Relaxed structures: In0.1875Ga0.8125Sb/In0.0625Al0.9375Sb on InAs(001)

Each layer is strained to the substrate's lattice, and an alloy is one quasirandom cell.

A superlattice of the two layers (Al22Ga20In6Sb48), relaxed in r2SCAN:
96
Lattice="8.6069 0 0 0 8.6069 0 0 0 37.7071" pbc="T T T"
In 0 0 0.802
Ga 4.303 0 0.757
Ga 0 4.303 0.811
Ga 4.303 4.303 0.8
Sb 2.172 4.303 2.346
Sb 6.435 4.303 2.346
Sb 2.266 0 2.407
Sb 6.341 0 2.407
Ga 2.213 2.167 3.909
Ga 6.394 2.167 3.909
Ga 2.213 6.44 3.909
Ga 6.394 6.44 3.909
Sb 0 2.149 5.332
Sb 0 6.458 5.332
Sb 4.303 2.163 5.542
Sb 4.304 6.443 5.542
In 0 0 7.076
Ga 4.303 0 7.095
In 0 4.303 7.073
Ga 4.303 4.303 7.089
Sb 2.235 0 8.731
Sb 6.372 0 8.731
Sb 2.249 4.303 8.711
Sb 6.358 4.303 8.711
Ga 2.203 2.164 10.251
Ga 6.404 2.164 10.251
Ga 2.202 6.442 10.251
Ga 6.404 6.442 10.251
Sb 0 2.232 11.711
Sb 0 6.375 11.711
Sb 4.304 2.143 11.855
Sb 4.303 6.464 11.855
Ga 0 4.303 13.341
In 0 0 13.364
Ga 4.303 0 13.407
Ga 4.303 4.303 13.365
Sb 2.159 4.303 14.894
Sb 6.448 4.303 14.894
Sb 2.229 0 15.018
Sb 6.377 0 15.018
Ga 2.183 2.189 16.487
Ga 6.424 2.189 16.487
Ga 2.183 6.418 16.487
Ga 6.424 6.418 16.487
Sb 0 2.236 17.971
Sb 0 6.371 17.971
Sb 4.303 2.178 18.077
Sb 4.303 6.429 18.077
In 0 0 19.615
Al 4.303 0 19.616
Al 0 4.304 19.619
Al 4.303 4.303 19.664
Sb 2.14 4.303 21.207
Sb 6.467 4.303 21.207
Sb 2.235 0 21.267
Sb 6.372 0 21.267
Al 2.16 2.165 22.792
Al 6.447 2.165 22.792
Al 2.16 6.442 22.792
Al 6.447 6.442 22.792
Sb 0 2.151 24.346
Sb 0 6.456 24.346
Sb 4.303 2.162 24.359
Sb 4.303 6.445 24.359
Al 0 0 25.913
Al 4.303 0 25.911
Al 0 4.303 25.913
Al 4.303 4.303 25.913
Sb 2.152 0 27.478
Sb 6.455 0 27.478
Sb 2.162 4.303 27.467
Sb 6.445 4.303 27.467
Al 2.167 2.158 29.033
Al 6.44 2.158 29.033
Al 2.167 6.449 29.033
Al 6.44 6.449 29.033
Sb 4.303 2.138 30.621
Sb 0 2.229 30.554
Sb 0 6.378 30.554
Sb 4.303 6.469 30.621
In 0 0 32.214
Al 4.303 0 32.213
Al 0 4.304 32.193
Al 4.303 4.303 32.16
Sb 2.17 4.303 33.737
Sb 6.437 4.303 33.737
Sb 2.235 0 33.867
Sb 6.372 0 33.867
Al 2.178 2.193 35.357
Al 6.429 2.193 35.357
Al 2.178 6.414 35.357
Al 6.429 6.414 35.357
Sb 0 2.245 36.868
Sb 0 6.362 36.868
Sb 4.303 2.175 36.951
Sb 4.303 6.432 36.951
